Relaxed surfaces of NaMg4As3O12 (I-42d)

Miller indices refer to the conventional cell with roughly a = 6.8 Å, c = 19.2 Å. A slab's termination, or an adsorbate's site, needn't be the most stable one. Unless it was free, the lattice is the bulk crystal's, which may come from another functional.

A (103) slab with AsMgO4 beyond the crystal's formula (As19Mg25Na6O76, net moment 0.9 μB), relaxed in r2SCAN+rVV10:
126
Lattice="6.7943 0 0 -3.3972 13.9566 0 0 0 31.0108" pbc="T T F"
O 3.144 1.029 7.382
O 5.277 2.804 8.013
As 4.38 1.434 8.464
Mg 1.774 0.934 8.814
Na 3.46 4.225 8.908
O 5.298 0.153 8.998
O 3.692 6.768 9.167
Mg -0.246 3.656 9.257
O -2.009 9.449 9.463
O 3.308 2.014 9.71
Mg 1.779 7.058 9.728
O -0.263 7.42 9.712
O 1.365 4.872 9.822
O 1.922 9.012 9.778
O -1.973 13.307 9.782
O 0.503 1.986 9.872
O 5.348 4.926 9.997
O 3.026 11.418 10.01
As 5.081 6.613 10.087
Mg -0.088 9.573 10.066
O 0.112 11.56 10.158
As 3.365 9.812 10.265
Mg 1.804 12.826 10.557
As -0.978 12.617 10.908
As 0.039 1.558 11.46
As 1.71 4.936 11.525
O 0.134 13.767 11.52
Mg 3.454 1.865 11.714
O 5.461 2.538 11.652
O 2.028 6.607 11.682
O 6.345 0.002 11.828
O 3.098 4.038 11.78
O 4.847 6.668 11.777
O 3.661 9.343 11.877
Mg 5.084 4.511 12.035
O -0.065 9.523 12.08
O 1.448 1.862 12.329
O -1.782 11.978 12.257
O 0.318 4.692 12.438
O 1.853 11.536 12.618
Na 0.051 7.32 12.658
Mg 3.39 7.619 12.912
Mg -1.766 10.162 13.188
As 1.055 10.183 13.202
Mg 3.39 12.735 13.446
Na 0.043 13.022 13.716
O 3.757 1.759 13.831
O 1.844 8.804 13.794
O 4.81 4.565 14.01
O -1.899 8.369 14.212
Mg 1.731 1.969 14.313
O -0.064 10.781 14.343
O -0.295 2.411 14.534
O 1.99 3.951 14.532
O 2.979 6.42 14.544
O 3.778 10.994 14.539
Mg 0 4.533 14.63
O -1.99 13.825 14.552
O 2.036 13.759 14.647
As 5.121 1.472 14.787
O 0.039 6.594 14.798
As 3.391 4.82 14.898
As -1.067 7.679 15.505
Mg 1.731 7.679 15.505
As 3.391 10.538 16.113
O 0.039 8.765 16.213
As -1.674 13.887 16.224
O 2.036 1.6 16.363
Mg 0 10.826 16.381
O 4.804 1.533 16.458
O 3.778 4.365 16.472
O 2.979 8.939 16.467
O 1.99 11.407 16.479
O -0.295 12.947 16.477
O -0.064 4.577 16.668
Mg 1.731 13.39 16.698
O 4.895 6.99 16.799
O -1.984 10.793 17
O 1.844 6.555 17.217
O -3.037 13.6 17.179
Na 0.043 2.336 17.295
Mg 3.39 2.624 17.565
As 1.055 5.176 17.809
Mg 5.029 5.196 17.823
Mg 3.39 7.739 18.099
O 1.853 3.822 18.392
Na 0.051 8.039 18.353
O 0.318 10.667 18.573
O 1.448 13.496 18.681
O 5.013 3.381 18.754
O -0.065 5.836 18.931
Mg -1.71 10.848 18.976
O 3.661 6.015 19.134
O 2.948 1.4 19.183
O -1.947 8.69 19.234
O 3.098 11.32 19.231
O 2.028 8.752 19.329
Mg 3.454 13.493 19.297
O -1.333 12.821 19.359
O 0.134 1.592 19.491
As 1.71 10.423 19.485
As 0.039 13.8 19.551
As 5.817 2.741 20.103
Mg 1.804 2.532 20.454
As 3.365 5.546 20.745
O 0.112 3.799 20.853
Mg -0.088 5.785 20.944
As -1.714 8.745 20.924
O 3.026 3.941 21.001
O -1.447 10.432 21.014
O 0.503 13.372 21.138
O 4.821 2.051 21.229
O 1.922 6.347 21.233
O 1.365 10.487 21.189
O -0.263 7.939 21.298
Mg 1.779 8.301 21.283
O 3.308 13.344 21.301
O 4.785 5.909 21.548
O 3.692 8.591 21.844
Mg -0.246 11.702 21.754
O 1.901 1.249 22.012
Na 3.46 11.134 22.103
Mg 5.171 0.468 22.196
As -2.414 13.925 22.547
O -1.517 12.554 22.997
O 6.542 0.373 23.629

A (103) slab with As5Mg7O18 beyond the crystal's formula (As17Mg23Na4O66, net moment 1 μB), relaxed in r2SCAN+rVV10:
110
Lattice="6.7943 0 0 -3.3972 13.9566 0 0 0 28.1708" pbc="T T F"
O 3.757 1.935 7.752
O 4.801 4.572 7.991
Mg 3.44 12.74 8.002
Mg 1.863 2.123 8.321
O -0.219 2.434 8.333
O 1.936 4.109 8.363
O 3.739 10.898 8.386
O -1.915 13.934 8.434
O 1.986 13.847 8.455
As 5.119 1.585 8.616
Mg -0.111 4.625 8.638
O 3.072 6.554 8.653
As 3.399 4.922 8.813
O 0.007 6.643 8.764
As -1.196 7.761 9.37
Mg 1.649 7.58 9.488
O 0.076 8.925 9.921
As 3.357 10.518 9.985
As -1.621 13.936 10.124
O 2.084 1.641 10.321
O 4.871 1.595 10.319
O 2.935 8.924 10.306
O 1.962 11.454 10.287
O 3.7 4.407 10.431
O -0.298 12.936 10.374
Mg -0.006 10.85 10.478
Mg 1.678 13.469 10.56
O -0.054 4.567 10.669
O -1.716 7.101 10.912
O -2.041 10.828 10.893
O -3.061 13.638 10.959
Na 0.048 2.343 11.188
O 1.828 6.585 11.252
Mg 3.455 2.664 11.465
Mg 5.023 5.239 11.748
As 1.039 5.203 11.814
Mg 3.427 7.783 12.031
Na -0.021 8.058 12.245
O 1.88 3.858 12.385
O 0.291 10.741 12.479
O 1.404 13.545 12.557
O 4.92 3.42 12.788
Mg -1.74 10.991 12.91
O -0.069 5.81 12.951
O 3.014 1.468 13.126
O 3.787 6.055 13.141
O -2.019 8.916 13.127
O 3.057 11.416 13.139
O -1.421 12.967 13.095
O 2.003 8.792 13.18
Mg 3.378 13.549 13.183
O 0.054 1.643 13.359
As 1.696 10.454 13.378
As -0.001 13.816 13.463
Mg 1.757 2.718 14.085
As 5.741 2.718 14.085
As 3.396 5.576 14.707
O 0.054 3.793 14.812
As -1.702 8.939 14.793
O 3.014 3.968 15.044
Mg -0.019 5.844 14.988
O -0.34 7.976 15.032
O 1.378 10.477 15.044
O -1.394 10.6 14.991
O 0.39 13.337 15.03
O 1.977 6.425 15.075
O 3.328 13.582 15.22
Mg 1.657 8.401 15.26
O 4.92 2.016 15.383
O 4.801 5.847 15.614
O 3.688 8.651 15.692
O 1.88 1.578 15.785
Na 3.377 11.334 15.926
Mg 0.03 11.61 16.14
As 1.039 0.232 16.356
Mg 5.023 0.196 16.422
Mg 3.455 2.772 16.706
O -1.569 12.807 16.919
Na 0.048 3.092 16.983
O 0.337 5.754 17.211
O 1.356 8.565 17.278
O 1.681 12.291 17.259
O -0.054 0.868 17.502
Mg 5.075 5.923 17.611
O 3.7 1.029 17.74
Mg 3.391 8.542 17.693
O 2.084 3.795 17.849
O 3.099 6.456 17.797
O 4.871 3.84 17.852
O -1.435 7.938 17.884
O -0.462 10.468 17.865
As 1.776 5.456 18.047
As -0.04 8.875 18.186
O 3.474 10.468 18.25
Mg -1.748 11.813 18.683
As 2.201 11.631 18.801
As 3.399 0.514 19.358
O 3.404 12.75 19.407
Mg -0.111 0.811 19.533
O -0.325 12.838 19.518
As 5.119 3.851 19.555
O 1.482 5.458 19.737
O 5.383 5.546 19.716
O 1.936 1.327 19.807
O -0.219 3.001 19.838
Mg 1.863 3.312 19.849
O 0.342 8.495 19.785
O 4.801 0.864 20.18
Mg 0.043 6.653 20.169
O 3.757 3.5 20.419

A (103) slab with As3MgNa2O10 beyond the crystal's formula (As15Mg17Na6O58, net moment 0.7 μB), relaxed in r2SCAN+rVV10:
96
Lattice="6.7943 0 0 -3.3972 13.9566 0 0 0 31.3646" pbc="T T F"
O 1.663 6.482 7.646
O 3.269 8.642 8.706
As 2.303 7.335 8.886
O 3.183 5.966 9.892
O 1.226 7.643 10.18
Na 3.327 3.566 10.474
O -1.513 7.656 10.56
Na 3.544 9.381 10.911
As 4.405 6.392 11.139
Mg -0.004 8.624 11.446
O 5.064 4.907 11.491
Mg 1.621 6.188 11.479
O 3.771 11.738 11.57
O 1.424 0.485 11.917
O 1.632 4.378 12.083
O 5.354 0.035 12.228
O 1.482 9.879 12.226
Mg 1.862 12.028 12.166
O -0.202 12.378 12.154
O 3.299 6.957 12.305
O -1.34 9.834 12.318
O -0.324 2.46 12.487
As -1.636 11.519 12.479
Mg 3.32 0.521 12.582
O 3.485 2.569 12.614
O 0.325 7.031 12.609
As 0.002 0.857 12.722
Mg 5.218 3.721 13.244
As 2.404 3.66 13.381
As 1.733 9.896 13.926
O 3.516 4.763 14.071
O 2.052 11.563 14.137
As -0.041 6.552 14.18
O -1.916 11.562 14.165
O 0.286 0.347 14.335
O 3.083 8.972 14.282
O -0.429 4.933 14.391
Mg 3.388 6.834 14.362
Mg -1.699 9.439 14.374
O -1.451 7.428 14.454
O 3.327 0.532 14.563
O 1.582 2.999 14.703
O 0.322 9.61 14.807
O 1.42 6.751 14.998
O 5.234 2.545 15.095
Na 0.062 12.256 15.137
Mg 3.41 12.568 15.354
Mg 1.603 1.165 15.682
As 4.461 1.165 15.682
Mg 0.013 3.718 16.011
Na 3.459 4.03 16.227
O 1.836 13.741 16.269
O -1.977 9.535 16.366
O 3.719 6.676 16.558
O -1.815 13.287 16.662
O 3.327 1.797 16.802
O 1.946 8.858 16.91
O 0.286 1.983 17.03
Mg 1.698 6.847 16.991
Mg -0.009 9.452 17.003
O 2.968 11.353 16.973
O -0.315 7.314 17.083
O 1.481 4.724 17.199
O 5.449 4.723 17.228
As 3.356 9.734 17.185
O 0.118 11.523 17.293
As 5.13 6.39 17.438
As -0.993 12.626 17.984
Mg 1.821 12.566 18.121
As 0.002 1.472 18.643
Mg 3.32 1.808 18.782
O 3.722 9.255 18.756
O 0.088 13.717 18.75
As 1.761 4.767 18.885
O 3.073 13.826 18.878
O 2.057 6.452 19.047
O 5.354 2.295 19.136
O 4.879 6.407 19.139
O -0.098 9.329 19.059
O 3.195 3.908 19.21
Mg 5.26 4.258 19.199
O -1.765 11.909 19.281
O 1.424 1.844 19.447
O 0.374 4.549 19.794
Mg 3.393 7.663 19.919
Mg -1.776 10.099 19.886
O 1.667 11.379 19.873
As 1.008 9.894 20.225
Na 0.147 6.905 20.453
O 1.884 8.63 20.805
Na -0.07 12.72 20.89
O 4.623 8.643 21.184
O -0.214 10.32 21.473
As -1.094 8.952 22.478
O -0.128 7.644 22.658
O -1.735 9.805 23.719

A (103) slab with As3MgNa2O8 beyond the crystal's formula (As15Mg17Na6O56, net moment 1 μB), relaxed in r2SCAN+rVV10:
94
Lattice="6.7943 0 0 -3.3972 13.9566 0 0 0 28.7457" pbc="T T F"
O -0.048 12.708 7.418
As -1.102 11.437 7.508
O -0.217 9.97 8.567
O -2.09 11.775 8.9
Na -0.073 7.584 9.221
O 1.928 11.637 9.195
Na 0.092 13.339 9.698
As 1.025 10.396 9.792
Mg 3.384 12.655 10.142
O 1.678 8.911 10.163
Mg -1.739 10.252 10.152
O 3.757 1.782 10.259
O 4.815 4.483 10.608
O -0.207 2.432 10.835
O -1.752 8.436 10.77
Mg 1.857 2.097 10.867
O 1.951 4.061 10.921
O -1.932 13.909 10.942
O -0.051 11.002 10.97
O 2.045 13.847 11.015
As 5.149 1.58 11.165
O 3.083 6.488 11.169
Mg -0.09 4.54 11.278
O 0.073 6.594 11.312
O 3.725 11.052 11.28
As 3.4 4.885 11.408
Mg 1.823 7.732 11.936
As -0.999 7.7 12.071
As -1.667 13.929 12.638
O 2.049 1.64 12.842
O 0.124 8.797 12.753
O 4.875 1.633 12.853
As 3.362 10.577 12.854
O 3.676 4.383 13.028
Mg 0.004 10.864 13.039
O -0.312 13.002 12.973
O 2.969 8.961 13.073
O 1.959 11.461 13.139
Mg 1.701 13.471 13.079
O -0.075 4.561 13.257
O 4.978 7.043 13.397
O -3.075 13.645 13.522
O -1.972 10.783 13.672
Na 0.054 2.331 13.835
O 1.831 6.578 13.782
Mg 3.408 2.649 14.045
As 1.06 5.199 14.373
Mg 4.993 5.199 14.373
Mg 3.408 7.748 14.701
Na 0.054 8.066 14.911
O 1.831 3.82 14.963
O 1.425 13.57 15.074
O 0.322 10.709 15.224
O 4.978 3.354 15.349
O -0.075 5.836 15.489
O -1.438 12.893 15.607
O 2.969 1.436 15.673
O 3.676 6.014 15.717
Mg -1.696 10.883 15.667
Mg 3.401 13.49 15.707
O 3.085 11.352 15.773
O -1.919 8.765 15.893
O 2.049 8.757 15.904
As -0.035 13.777 15.892
O 0.124 1.6 15.993
As 1.73 10.425 16.108
As 5.795 2.697 16.675
Mg 1.823 2.665 16.809
As 3.4 5.512 17.338
O 0.073 3.803 17.434
Mg -0.09 5.857 17.468
O 0.328 13.302 17.466
O 3.083 3.909 17.577
As -1.645 8.817 17.58
O -1.352 10.507 17.73
O 1.951 6.337 17.825
O 1.465 10.445 17.804
O 3.346 13.352 17.775
O -0.207 7.965 17.911
Mg 1.857 8.3 17.878
O 5.042 1.961 17.976
O 4.815 5.914 18.138
O 3.757 8.615 18.487
Mg 5.055 0.145 18.594
O 1.678 1.486 18.582
Mg -0.013 11.698 18.604
As 1.025 0.001 18.954
Na 3.489 11.015 19.048
Na -0.073 2.813 19.525
O -1.469 12.717 19.551
O 1.307 12.579 19.846
O 6.577 0.427 20.178
As 2.295 12.916 21.237
O 3.349 11.645 21.328

A (103) slab with As4Mg2Na4O12 beyond the crystal's formula (As28Mg34Na12O108), relaxed in r2SCAN+rVV10:
182
Lattice="6.7943 0 0 0 27.9132 0 0 0 28.7457" pbc="T T F"
As 5.558 11.714 7.358
O 6.554 13.016 7.438
O 6.593 9.844 8.623
O 3.143 23.896 8.622
O 4.698 11.814 8.873
Na 3.478 21.52 9.133
Na 6.761 7.632 9.222
O 1.915 11.588 9.177
O 5.312 25.699 9.216
Na 0.082 13.253 9.708
As 4.384 24.37 9.701
As 1.013 10.329 9.76
Mg 5.095 10.247 10.052
Mg 3.373 12.604 10.114
Mg 1.761 24.013 10.071
Na 3.469 27.246 10.104
O 1.753 8.889 10.211
O 5.18 22.98 10.17
O 3.64 1.714 10.308
O 0.384 15.741 10.265
O 1.439 18.479 10.546
Mg 6.516 26.638 10.511
O 1.6 22.263 10.707
O 6.559 2.408 10.832
O 4.747 4.183 10.848
O 5.024 8.438 10.815
Mg 5.265 15.988 10.836
O 3.196 16.361 10.818
O 5.359 17.971 10.834
Mg 1.774 2.102 10.934
O 3.317 25.027 10.907
O 6.765 10.963 10.972
O 2.056 13.809 11.022
O 4.863 13.892 10.953
O 1.9 4.037 11.065
O 6.443 20.404 11.111
O 0.436 24.931 11.111
O 1.365 27.761 11.054
O 5.331 0.015 11.21
As 5.045 1.742 11.244
O 3.147 6.426 11.173
As 1.768 15.49 11.162
Mg 3.327 18.424 11.202
O 3.518 20.52 11.237
O 0.04 6.556 11.304
O 3.778 11.023 11.256
As 0 18.801 11.334
Mg 6.686 4.559 11.372
As 3.353 4.841 11.554
Mg 1.877 7.758 11.905
Mg 5.22 21.662 11.861
As 2.409 21.577 11.992
As 5.808 7.706 12.087
As 5.148 13.909 12.642
O 3.491 22.748 12.643
As 0.003 24.51 12.709
As 1.708 27.887 12.746
O 0.172 8.76 12.76
As 3.405 10.559 12.823
O 5.467 15.586 12.828
O 2.012 1.638 12.89
O 4.828 1.771 12.945
O 1.509 15.572 12.851
Mg 3.438 24.814 12.933
O 5.43 25.493 12.893
Mg 0.034 10.857 12.999
O 6.511 12.995 12.973
O 0.263 18.31 12.961
O 6.345 22.935 13.016
O 3.005 8.944 13.081
O 2.002 11.439 13.127
Mg 1.734 13.44 13.096
O 3.086 26.985 13.056
O 3.605 4.439 13.19
O 3.34 18.498 13.187
Mg 5.078 27.527 13.204
O 6.701 4.563 13.337
O 1.583 20.96 13.324
O 5 7.037 13.424
O 3.747 13.646 13.543
O 1.435 24.776 13.556
O 4.857 10.766 13.661
O 5.181 20.56 13.714
O 0.329 27.614 13.681
O 1.839 6.558 13.8
Na 3.481 16.248 13.82
Na 0.039 2.378 13.948
Mg 0.034 16.558 14.013
Mg 3.375 2.717 14.158
Mg 1.603 19.091 14.287
As 4.458 19.141 14.311
As 1.061 5.212 14.434
Mg 5 5.263 14.459
Mg 6.773 21.636 14.588
Mg 3.432 7.795 14.733
Na 3.436 21.975 14.797
Na 0.084 8.106 14.926
O 5.237 17.796 14.946
O 1.784 3.794 15.032
O 1.459 13.588 15.085
O 3.726 24.653 15.065
O 0.349 10.707 15.203
O 4.832 27.491 15.19
O 1.603 17.316 15.322
O 4.98 3.394 15.422
O 3.303 19.791 15.409
Mg 1.681 24.74 15.542
O 6.738 5.856 15.559
Mg 5.131 10.913 15.649
O 5.399 12.914 15.619
O 0.208 19.914 15.556
O 2.948 1.419 15.73
Mg 3.431 13.497 15.747
O 6.402 15.41 15.665
O 6.483 25.282 15.69
O 3.66 6.044 15.784
O 3.114 11.359 15.773
O 1.43 22.583 15.801
Mg 0.041 27.453 15.812
O 2.07 8.768 15.917
O 4.906 8.781 15.895
As 0.008 13.795 15.923
O 5.409 22.715 15.855
O 2.033 26.774 15.853
O 3.569 15.594 15.986
As 5.105 24.38 15.999
As 3.4 27.757 16.037
O 0.094 1.606 16.103
As 1.751 10.444 16.104
As 2.411 16.648 16.659
As 5.806 2.776 16.754
Mg 5.275 16.595 16.84
Mg 1.823 2.692 16.885
As 6.75 19.513 17.192
As 3.397 5.553 17.412
O 3.437 17.798 17.441
Mg 3.288 19.795 17.374
O 0.121 3.834 17.508
Mg 6.724 5.929 17.544
O 0.381 13.33 17.49
As 1.648 22.612 17.502
O 1.934 24.338 17.536
O 3.046 3.95 17.635
As 5.165 8.863 17.584
O 6.544 17.928 17.572
O 3.833 27.336 17.635
O 5.453 10.544 17.724
O 5.297 20.317 17.68
O 4.762 24.506 17.691
O 1.466 10.462 17.792
O 3.368 13.391 17.774
Mg 5.172 22.252 17.811
O 6.714 27.24 17.838
O 1.962 6.383 17.912
O 6.594 7.993 17.928
Mg 1.867 8.366 17.909
O 1.627 15.916 17.93
O 1.35 20.171 17.898
O 3.162 21.945 17.913
O 4.997 2.09 18.039
O 4.837 5.874 18.199
Mg 3.118 25.629 18.235
O 0.243 22.64 18.438
O 3.781 8.612 18.481
O 5.15 15.465 18.534
O 1.782 1.374 18.575
Mg 6.77 11.75 18.632
Na 0.072 25.021 18.642
Mg 5.159 0.34 18.675
Mg 1.697 14.107 18.694
Na 3.479 11.101 19.037
As 4.41 14.025 18.986
As 0.987 27.897 19.045
Na 3.364 16.722 19.524
O 1.915 26.568 19.53
Na 0.081 2.834 19.613
O 5.312 12.766 19.568
O 1.301 12.54 19.873
O 6.541 0.458 20.123
O 3.196 14.51 20.123
O 3.156 11.338 21.308
As 2.161 12.64 21.388

A (103) slab with As5Mg7O20 beyond the crystal's formula (As17Mg23Na4O68, net moment 1 μB), relaxed in r2SCAN+rVV10:
112
Lattice="6.7943 0 0 -3.3972 13.9566 0 0 0 28.1708" pbc="T T F"
O 3.765 1.943 7.767
O 4.83 4.558 8
Mg 3.437 12.767 7.963
Mg 1.867 2.089 8.326
O -0.211 2.42 8.349
O 4.719 8.447 8.311
O 1.95 4.069 8.36
O 3.655 10.948 8.384
O -1.912 13.932 8.442
O 1.981 13.844 8.464
As 5.123 1.579 8.632
Mg -0.081 4.6 8.635
O 3.047 6.49 8.626
As 3.415 4.872 8.809
O 0.063 6.625 8.764
As -1.071 7.727 9.407
Mg 1.725 7.586 9.484
O 0.102 8.896 9.952
As 3.343 10.511 9.975
As -1.624 13.924 10.135
O 2.088 1.628 10.332
O 4.876 1.585 10.335
O 1.954 11.448 10.33
O 3.708 4.38 10.432
O 2.877 8.951 10.39
O -0.299 12.929 10.387
Mg -0.001 10.846 10.478
Mg 1.682 13.451 10.568
O -0.054 4.563 10.665
O 5.042 7.095 10.848
O -2.036 10.812 10.867
O -3.061 13.635 10.976
Na 0.053 2.336 11.192
O 1.835 6.578 11.25
Mg 3.459 2.644 11.473
Mg 5.022 5.229 11.743
As 1.041 5.199 11.81
Mg 3.404 7.798 12.044
Na -0.012 8.057 12.274
O 1.878 3.854 12.384
O 0.284 10.725 12.483
O 1.404 13.536 12.57
O 4.922 3.415 12.787
O -0.076 5.813 12.937
Mg -1.747 10.983 12.888
O 3.017 1.461 13.139
O 3.791 6.058 13.126
O -2.021 8.899 13.119
O 3.057 11.41 13.147
O -1.42 12.961 13.11
O 1.996 8.788 13.211
Mg 3.378 13.543 13.19
O 0.055 1.638 13.365
As 1.691 10.452 13.383
As 0 13.809 13.476
Mg 1.757 2.718 14.085
As 5.743 2.718 14.085
As 3.397 5.583 14.695
O 0.055 3.797 14.806
As -1.706 8.94 14.788
O 3.017 3.974 15.032
Mg -0.019 5.85 14.981
O -0.34 7.983 15.023
O -1.401 10.604 14.96
O 0.394 13.334 15.045
O 1.977 6.432 15.06
O 1.376 10.493 15.052
O 3.321 13.579 15.234
Mg 1.65 8.41 15.283
O 4.922 2.02 15.384
O 4.801 5.856 15.601
O 3.681 8.668 15.688
O 1.878 1.582 15.787
Na 3.385 11.336 15.896
Mg 0.007 11.594 16.127
As 1.041 0.237 16.361
Mg 5.022 0.207 16.428
Mg 3.459 2.792 16.698
O -1.562 12.815 16.921
Na 0.053 3.1 16.979
O 0.337 5.757 17.194
O 1.362 8.58 17.304
O 1.644 12.297 17.323
O -0.054 0.872 17.506
Mg 5.079 5.942 17.603
O 3.708 1.056 17.739
Mg 3.396 8.547 17.693
O 2.088 3.808 17.839
O 4.876 3.851 17.836
O 3.098 6.463 17.784
O -1.444 7.944 17.84
O -0.521 10.442 17.781
As 1.773 5.469 18.036
As -0.054 8.881 18.196
O 3.499 10.497 18.219
Mg -1.672 11.806 18.687
As 2.326 11.665 18.764
As 3.415 0.564 19.362
O 3.46 12.767 19.406
Mg -0.081 0.835 19.536
As 5.123 3.857 19.539
O -0.35 12.902 19.544
O 1.485 5.46 19.728
O 5.378 5.548 19.707
O 1.95 1.366 19.811
O -0.211 3.015 19.822
Mg 1.867 3.347 19.844
O 0.258 8.444 19.787
O 1.322 10.945 19.859
O 4.83 0.878 20.17
Mg 0.04 6.625 20.208
O 3.765 3.493 20.404

A (103) slab with As7Mg7O22 beyond the crystal's formula (As19Mg23Na4O70), relaxed in r2SCAN+rVV10:
116
Lattice="6.7943 0 0 -3.3972 13.9566 0 0 0 32.2272" pbc="T T F"
As 0.74 5.663 7.031
O 0.186 4.281 7.808
O 1.354 6.71 8.16
Mg 0.055 3.812 9.669
O 3.826 6.951 9.879
O -1.934 9.562 9.952
Mg 1.832 6.95 10.071
O 0.24 1.971 10.395
O 1.972 9.113 10.354
O 1.479 4.859 10.496
O 5.418 4.804 10.587
O -0.217 7.381 10.572
Mg -0.081 9.431 10.655
O 3.258 11.523 10.728
As 5.139 6.482 10.754
As 3.465 9.812 10.808
O -0.01 11.547 10.763
Mg 1.706 12.508 11.452
As -1.196 12.56 11.47
O -0.095 13.873 11.817
As -0.103 1.553 11.97
As 1.732 4.933 12.158
O 2.938 13.862 12.239
O 2.063 6.588 12.327
O 5.276 2.377 12.417
O 3.745 9.325 12.426
Mg 3.286 1.905 12.494
O 3.056 3.933 12.486
O 4.85 6.487 12.455
Mg 5.067 4.416 12.616
O -0.088 9.549 12.687
O 1.285 1.798 12.917
O -1.736 12.031 12.989
O 0.321 4.639 13.066
Na 0.059 7.28 13.173
O 1.77 11.562 13.232
Mg 3.426 7.555 13.459
Mg -1.804 10.124 13.821
As 1.011 10.163 13.834
Mg 3.339 12.753 14.084
O 1.868 8.828 14.389
Na -0.076 13.015 14.377
O 3.601 1.688 14.496
O 4.766 4.487 14.643
O -1.921 8.367 14.829
Mg 1.588 1.982 14.928
O -0.097 10.765 14.974
O 3.729 11.005 15.122
O -0.39 2.411 15.201
O 1.938 3.933 15.2
Mg -0.033 4.567 15.188
O 2.974 6.404 15.162
O 1.944 13.764 15.194
O -2.097 13.864 15.17
As 5.024 1.468 15.389
O 0.034 6.609 15.389
As 3.355 4.8 15.515
As -1.076 7.679 16.114
Mg 1.74 7.679 16.114
As 3.355 10.558 16.712
O 0.034 8.75 16.838
As -1.771 13.891 16.838
O 1.944 1.595 17.033
Mg -0.033 10.791 17.039
O 1.938 11.425 17.027
O -0.39 12.948 17.026
O 4.697 1.495 17.057
O 3.729 4.353 17.105
O 2.974 8.955 17.065
O -0.097 4.593 17.253
Mg 1.588 13.376 17.299
O 4.873 6.992 17.398
O -2.028 10.871 17.584
O -3.194 13.671 17.731
Na -0.076 2.343 17.85
O 1.868 6.53 17.838
Mg 3.339 2.605 18.143
As 1.011 5.195 18.393
Mg 4.99 5.234 18.406
Mg 3.426 7.804 18.768
O 1.77 3.797 18.995
Na 0.059 8.078 19.054
O 5.058 3.328 19.238
O 0.321 10.72 19.161
O 1.285 13.56 19.31
O -0.088 5.81 19.54
Mg -1.727 10.943 19.611
O 3.056 11.426 19.741
Mg 3.286 13.453 19.733
O 3.745 6.034 19.801
O -1.945 8.871 19.773
O -1.518 12.981 19.81
O 2.063 8.771 19.9
O 2.938 1.497 19.988
As 1.732 10.426 20.069
As -0.103 13.805 20.258
O -0.095 1.485 20.41
As 5.598 2.799 20.757
Mg 1.706 2.851 20.775
As 3.465 5.547 21.419
O -0.01 3.812 21.464
O 3.258 3.836 21.499
As -1.655 8.877 21.474
Mg -0.081 5.927 21.572
O -1.376 10.554 21.64
O -0.217 7.977 21.656
O 1.479 10.499 21.731
O 0.24 13.388 21.832
O 1.972 6.246 21.873
Mg 1.832 8.408 22.156
O 4.861 5.797 22.275
O 3.826 8.408 22.348
Mg 0.055 11.547 22.558
O 1.354 8.648 24.067
O 0.186 11.077 24.419
As 0.74 9.696 25.196

A (103) slab with As7Mg7O22 beyond the crystal's formula (As19Mg23Na4O70, net moment 1 μB), relaxed in r2SCAN+rVV10:
116
Lattice="6.7943 0 0 -3.3972 13.9566 0 0 0 32.2272" pbc="T T F"
As 0.771 5.637 7.033
O 0.188 4.267 7.81
O 1.359 6.691 8.171
Mg 0.052 3.803 9.673
O 3.84 7 9.879
O -2.021 9.484 9.943
Mg 1.804 6.949 10.087
O 0.25 1.972 10.394
O 1.912 9.032 10.375
O 1.468 4.868 10.499
O 5.398 4.817 10.569
O -0.23 7.401 10.57
Mg -0.109 9.462 10.676
O 3.15 11.457 10.68
As 5.148 6.49 10.769
As 3.364 9.795 10.828
O -0.026 11.545 10.761
Mg 1.69 12.509 11.461
As -1.171 12.635 11.45
O 0.014 13.861 11.888
As -0.087 1.542 11.969
As 1.738 4.923 12.163
O 2.952 13.857 12.238
O 2.074 6.578 12.329
O 5.3 2.383 12.415
O 3.73 9.306 12.424
Mg 3.321 1.882 12.504
O 3.065 3.924 12.471
O 4.852 6.487 12.46
Mg 5.071 4.406 12.624
O -0.096 9.541 12.697
O 1.308 1.79 12.909
O -1.743 12.04 12.952
O 0.322 4.638 13.063
Na 0.071 7.282 13.188
O 1.787 11.543 13.234
Mg 3.422 7.554 13.482
Mg -1.805 10.146 13.803
As 1.007 10.162 13.838
Mg 3.362 12.759 14.064
Na -0.061 13.02 14.342
O 1.859 8.821 14.391
O 3.62 1.706 14.508
O 4.77 4.496 14.642
O -1.92 8.372 14.826
Mg 1.603 1.984 14.927
O -0.097 10.774 14.974
O 3.736 11.01 15.121
O -0.375 2.413 15.198
O 1.944 3.94 15.19
Mg -0.032 4.561 15.196
O 2.977 6.405 15.172
O 1.96 13.763 15.19
O -2.074 13.868 15.163
As 5.042 1.466 15.394
O 0.03 6.607 15.392
As 3.361 4.8 15.521
As -1.081 7.68 16.114
Mg 1.733 7.679 16.114
As 3.361 10.558 16.707
O 0.03 8.752 16.835
As -1.752 13.892 16.831
O 1.96 1.595 17.037
Mg -0.032 10.798 17.031
O 1.944 11.419 17.038
O -0.375 12.945 17.03
O 4.72 1.491 17.063
O 3.736 4.348 17.107
O 2.977 8.953 17.056
O -0.098 4.586 17.254
Mg 1.603 13.374 17.299
O 4.874 6.987 17.402
O -2.025 10.862 17.586
O -3.174 13.652 17.718
O 1.859 6.537 17.837
Na -0.062 2.34 17.879
Mg 3.361 2.599 18.162
As 1.007 5.196 18.39
Mg 4.988 5.214 18.424
Mg 3.422 7.805 18.746
O 1.785 3.815 18.993
Na 0.07 8.077 19.039
O 0.322 10.721 19.165
O 5.051 3.319 19.274
O 1.309 13.569 19.317
O -0.097 5.817 19.531
Mg -1.723 10.952 19.603
Mg 3.321 13.475 19.721
O 3.729 6.053 19.803
O -1.943 8.872 19.768
O 3.065 11.435 19.756
O -1.494 12.976 19.812
O 2.074 8.78 19.898
O 2.953 1.502 19.99
As 1.738 10.436 20.065
O 0.015 1.497 20.339
As -0.086 13.816 20.258
As 5.625 2.723 20.773
Mg 1.691 2.849 20.766
As 3.365 5.565 21.4
O -0.027 3.812 21.466
O 3.15 3.902 21.547
As -1.648 8.869 21.459
Mg -0.109 5.898 21.552
O -0.231 7.958 21.658
O -1.396 10.542 21.658
O 1.468 10.49 21.728
O 0.251 13.387 21.833
O 1.911 6.326 21.853
Mg 1.804 8.409 22.141
O 4.775 5.87 22.284
O 3.839 8.361 22.349
Mg 0.052 11.555 22.555
O 1.358 8.667 24.057
O 0.189 11.093 24.417
As 0.771 9.723 25.195
